Relaxed surfaces of Y2Zr3Si4 (P21/c)

Miller indices refer to the conventional cell with roughly a = 7.3 Å, b = 7.3 Å, c = 7.1 Å, beta = 108.0°. A slab's termination, or an adsorbate's site, needn't be the most stable one. Unless it was free, the lattice is the bulk crystal's, which may come from another functional.

A (100) slab with Si4Y8 beyond the crystal's formula (Si12Y12Zr6), relaxed in r2SCAN+rVV10:
30
Lattice="7.0994 0 0 0 7.3161 0 0 0 25.7648" pbc="T T F"
Y 4.788 1.341 7.467
Y 1.238 2.317 7.467
Y 5.882 4.93 8.171
Y 2.332 6.044 8.171
Si 7.093 0.242 8.906
Si 3.544 3.416 8.906
Si 1.315 3.897 9.943
Si 4.864 7.077 9.943
Y 2.505 1.263 10.736
Y 6.055 2.395 10.736
Zr 3.629 4.984 11.165
Zr 0.08 5.99 11.165
Si 0.412 0.889 12.831
Si 3.961 2.769 12.831
Zr 4.843 0 12.882
Zr 1.293 3.658 12.882
Si 5.725 4.547 12.934
Si 2.175 6.427 12.934
Zr 2.507 1.326 14.6
Zr 6.057 2.332 14.6
Y 3.632 4.922 15.029
Y 0.082 6.053 15.029
Si 4.822 0.239 15.822
Si 1.272 3.419 15.822
Si 6.142 3.9 16.859
Si 2.593 7.074 16.859
Y 0.255 1.272 17.594
Y 3.804 2.386 17.594
Y 1.348 4.999 18.298
Y 4.898 5.975 18.298

A (100) slab with Si4Y8Zr2 beyond the crystal's formula (Si12Y12Zr8), relaxed in r2SCAN+rVV10:
32
Lattice="7.0994 0 0 0 7.3161 0 0 0 26.5245" pbc="T T F"
Y 2.591 1.271 7.787
Y 6.141 2.388 7.787
Y 3.552 4.965 7.799
Y 0.002 6.009 7.799
Si 0.419 0.885 9.742
Si 3.969 2.773 9.742
Zr 4.834 0.011 9.822
Zr 1.285 3.647 9.822
Si 5.714 4.564 9.8
Si 2.165 6.41 9.8
Zr 2.506 1.306 11.514
Zr 6.056 2.352 11.514
Y 3.621 4.933 11.924
Y 0.071 6.041 11.924
Si 4.813 0.237 12.702
Si 1.264 3.421 12.702
Si 6.166 3.895 13.822
Si 2.616 7.079 13.822
Y 0.26 1.275 14.601
Y 3.809 2.383 14.601
Zr 1.374 4.964 15.011
Zr 4.923 6.01 15.011
Si 5.265 0.906 16.725
Si 1.715 2.752 16.725
Zr 6.145 3.669 16.702
Zr 2.596 7.305 16.702
Si 3.461 4.543 16.783
Si 7.01 6.431 16.783
Y 0.328 1.307 18.726
Y 3.878 2.351 18.726
Y 1.289 4.929 18.738
Y 4.838 6.046 18.738

A (100) slab with Y10 beyond the crystal's formula (Si24Y22Zr18), relaxed in r2SCAN+rVV10:
64
Lattice="7.3161 0 0 0 14.1988 0 0 0 26.5245" pbc="T T F"
Y 2.378 0.98 7.786
Y 4.958 3.619 7.801
Y 1.209 4.538 7.789
Y 2.406 8.025 7.793
Y 4.992 10.57 7.79
Y 1.286 11.621 7.777
Y 6.003 14.194 7.793
Zr 6.007 7.07 8.116
Si 2.766 3.141 9.733
Si 2.772 10.219 9.721
Si 0.885 13.78 9.736
Si 4.56 1.394 9.788
Zr 0.003 2.274 9.823
Si 6.413 4.944 9.835
Zr 3.667 5.825 9.831
Si 0.872 6.678 9.772
Si 4.561 8.476 9.838
Zr 7.305 9.334 9.812
Si 6.408 12.024 9.783
Zr 3.648 12.913 9.809
Zr 2.353 1.043 11.508
Zr 1.32 4.589 11.524
Zr 2.353 8.149 11.521
Zr 1.306 11.673 11.494
Y 4.93 3.474 11.933
Y 6.043 7.028 11.94
Y 4.932 10.582 11.926
Y 6.038 14.129 11.915
Si 0.236 2.281 12.705
Si 3.425 5.834 12.705
Si 0.235 9.389 12.699
Si 3.416 12.937 12.693
Si 3.901 0.931 13.831
Si 7.082 4.479 13.826
Si 3.891 8.034 13.819
Si 7.08 11.587 13.82
Y 2.385 3.286 14.599
Y 1.274 6.841 14.585
Y 2.386 10.395 14.591
Y 1.278 13.938 14.61
Zr 6.01 2.195 15.03
Zr 4.963 5.72 15.004
Zr 5.996 9.279 15.001
Zr 4.963 12.825 15.016
Zr 3.668 0.955 16.715
Si 0.908 1.844 16.742
Zr 0.012 4.534 16.712
Si 2.756 5.393 16.686
Zr 3.649 8.043 16.693
Si 0.903 8.925 16.69
Zr 7.313 11.594 16.701
Si 2.756 12.474 16.737
Si 6.431 0.088 16.789
Si 4.544 3.649 16.804
Si 6.444 7.19 16.753
Si 4.55 10.727 16.792
Zr 1.309 6.798 18.409
Y 6.031 2.247 18.748
Y 2.324 3.299 18.735
Y 4.91 5.844 18.732
Y 6.107 9.331 18.736
Y 2.358 10.249 18.724
Y 4.939 12.888 18.739
Y 1.313 13.873 18.731
